Relaxed surfaces of FeCo3 (Fm-3m)

Miller indices refer to the conventional cell with roughly a = 5.6 Å. A slab's termination, or an adsorbate's site, needn't be the most stable one. Unless it was free, the lattice is the bulk crystal's, which may come from another functional.

A (110) slab (15 Co and 5 Fe atoms, net moment 43.2 μB), relaxed in r2SCAN:
20
Lattice="3.9836 0 0 0 5.6337 0 0 0 22.1072" pbc="T T F"
Fe 0 0 7.032
Co 1.992 1.443 7.137
Co 0 2.817 7.11
Co 1.992 4.191 7.137
Co 1.992 0 9.007
Co 0 1.395 9.057
Fe 1.992 2.817 9.06
Co 0 4.238 9.057
Fe 0 0 11.054
Co 1.992 1.397 11.054
Co 0 2.817 11.054
Co 1.992 4.236 11.054
Fe 1.992 2.817 13.047
Co 1.992 0 13.1
Co 0 1.395 13.05
Co 0 4.238 13.05
Co 1.992 1.443 14.97
Co 0 2.817 14.998
Co 1.992 4.191 14.97
Fe 0 0 15.076

A (110) slab with O added as an adsorbate (30 Co, 10 Fe and 1 O atoms, net moment 86.9 μB), relaxed in r2SCAN with the first 24 atoms held:
41
Lattice="3.9836 5.6337 0 -3.9836 5.6337 0 0 0 22.1072" pbc="T T F"
Fe 0 0 5.782
Fe 0 5.634 5.782
Co 0 2.817 5.86
Co -1.992 4.191 5.887
Co 1.992 4.191 5.887
Co -1.992 7.076 5.887
Co 1.992 7.076 5.887
Co 0 8.451 5.86
Co 0 1.395 7.807
Fe -1.992 2.817 7.81
Fe 1.992 2.817 7.81
Co 0 4.238 7.807
Co -1.992 5.634 7.757
Co 1.992 5.634 7.757
Co 0 7.029 7.807
Co 0 9.872 7.807
Fe 0 0 9.804
Co 0 2.817 9.804
Co -1.992 4.236 9.804
Co 1.992 4.236 9.804
Fe 0 5.634 9.804
Co -1.992 7.031 9.804
Co 1.992 7.031 9.804
Co 0 8.451 9.804
Co 0 1.396 11.773
Co 0 4.223 11.801
Co 0 7.022 11.806
Fe -1.992 8.432 11.809
Fe 1.992 8.432 11.809
Co 0 9.852 11.774
Co -2.004 5.644 11.851
Co 2.004 5.644 11.851
Co -1.993 4.194 13.698
Co 1.993 4.194 13.698
Co 0 8.439 13.73
Co 0 2.959 13.824
Fe 0 5.654 13.789
Co -2.025 7.057 13.787
Co 2.025 7.057 13.787
Fe 0 11.161 13.831
O 0 1.436 14.863

A (110) slab with O added as an adsorbate (30 Co, 10 Fe and 1 O atoms, net moment 86.8 μB), relaxed in r2SCAN with the first 24 atoms held:
41
Lattice="3.9836 5.6337 0 -3.9836 5.6337 0 0 0 22.1072" pbc="T T F"
Fe 0 0 5.782
Fe 0 5.634 5.782
Co 0 2.817 5.86
Co -1.992 4.191 5.887
Co 1.992 4.191 5.887
Co -1.992 7.076 5.887
Co 1.992 7.076 5.887
Co 0 8.451 5.86
Co 0 1.395 7.807
Fe -1.992 2.817 7.81
Fe 1.992 2.817 7.81
Co 0 4.238 7.807
Co -1.992 5.634 7.757
Co 1.992 5.634 7.757
Co 0 7.029 7.807
Co 0 9.872 7.807
Fe 0 0 9.804
Co 0 2.817 9.804
Co -1.992 4.236 9.804
Co 1.992 4.236 9.804
Fe 0 5.634 9.804
Co -1.992 7.031 9.804
Co 1.992 7.031 9.804
Co 0 8.451 9.804
Co 0.004 1.395 11.794
Co 0.007 4.219 11.801
Co -1.998 5.631 11.838
Co 2.002 5.643 11.848
Co 0.009 7.026 11.793
Fe -1.993 8.444 11.785
Fe 1.996 8.441 11.812
Co 0.006 9.876 11.794
Co -2.002 4.224 13.709
Co 1.984 4.175 13.677
Co -1.928 7.067 13.706
Co 0.01 8.466 13.729
Fe 0 5.624 13.796
Co 1.936 7.065 13.765
Co 0.016 2.859 13.851
Fe 0.001 11.247 13.885
O -0.532 1.439 14.932

A (110) slab (30 Co and 10 Fe atoms, net moment 86.8 μB), relaxed in r2SCAN with the first 24 atoms held:
40
Lattice="3.9836 5.6337 0 -3.9836 5.6337 0 0 0 22.1072" pbc="T T F"
Fe 0 0 5.782
Fe 0 5.634 5.782
Co 0 2.817 5.86
Co -1.992 4.191 5.887
Co 1.992 4.191 5.887
Co -1.992 7.076 5.887
Co 1.992 7.076 5.887
Co 0 8.451 5.86
Co 0 1.395 7.807
Fe -1.992 2.817 7.81
Fe 1.992 2.817 7.81
Co 0 4.238 7.807
Co -1.992 5.634 7.757
Co 1.992 5.634 7.757
Co 0 7.029 7.807
Co 0 9.872 7.807
Fe 0 0 9.804
Co 0 2.817 9.804
Co -1.992 4.236 9.804
Co 1.992 4.236 9.804
Fe 0 5.634 9.804
Co -1.992 7.031 9.804
Co 1.992 7.031 9.804
Co 0 8.451 9.804
Co 0.001 1.396 11.802
Fe -1.99 2.816 11.801
Fe 1.991 2.816 11.798
Co 0.001 4.237 11.798
Co -1.992 5.634 11.85
Co 0.001 7.03 11.799
Co 0.001 9.873 11.8
Co 1.994 5.636 11.851
Co 0 2.816 13.75
Co -1.992 4.194 13.721
Co 1.994 4.193 13.717
Co -1.988 7.077 13.72
Co 1.991 7.076 13.725
Co 0.002 8.453 13.749
Fe 0 0.002 13.83
Fe 0.001 5.632 13.826
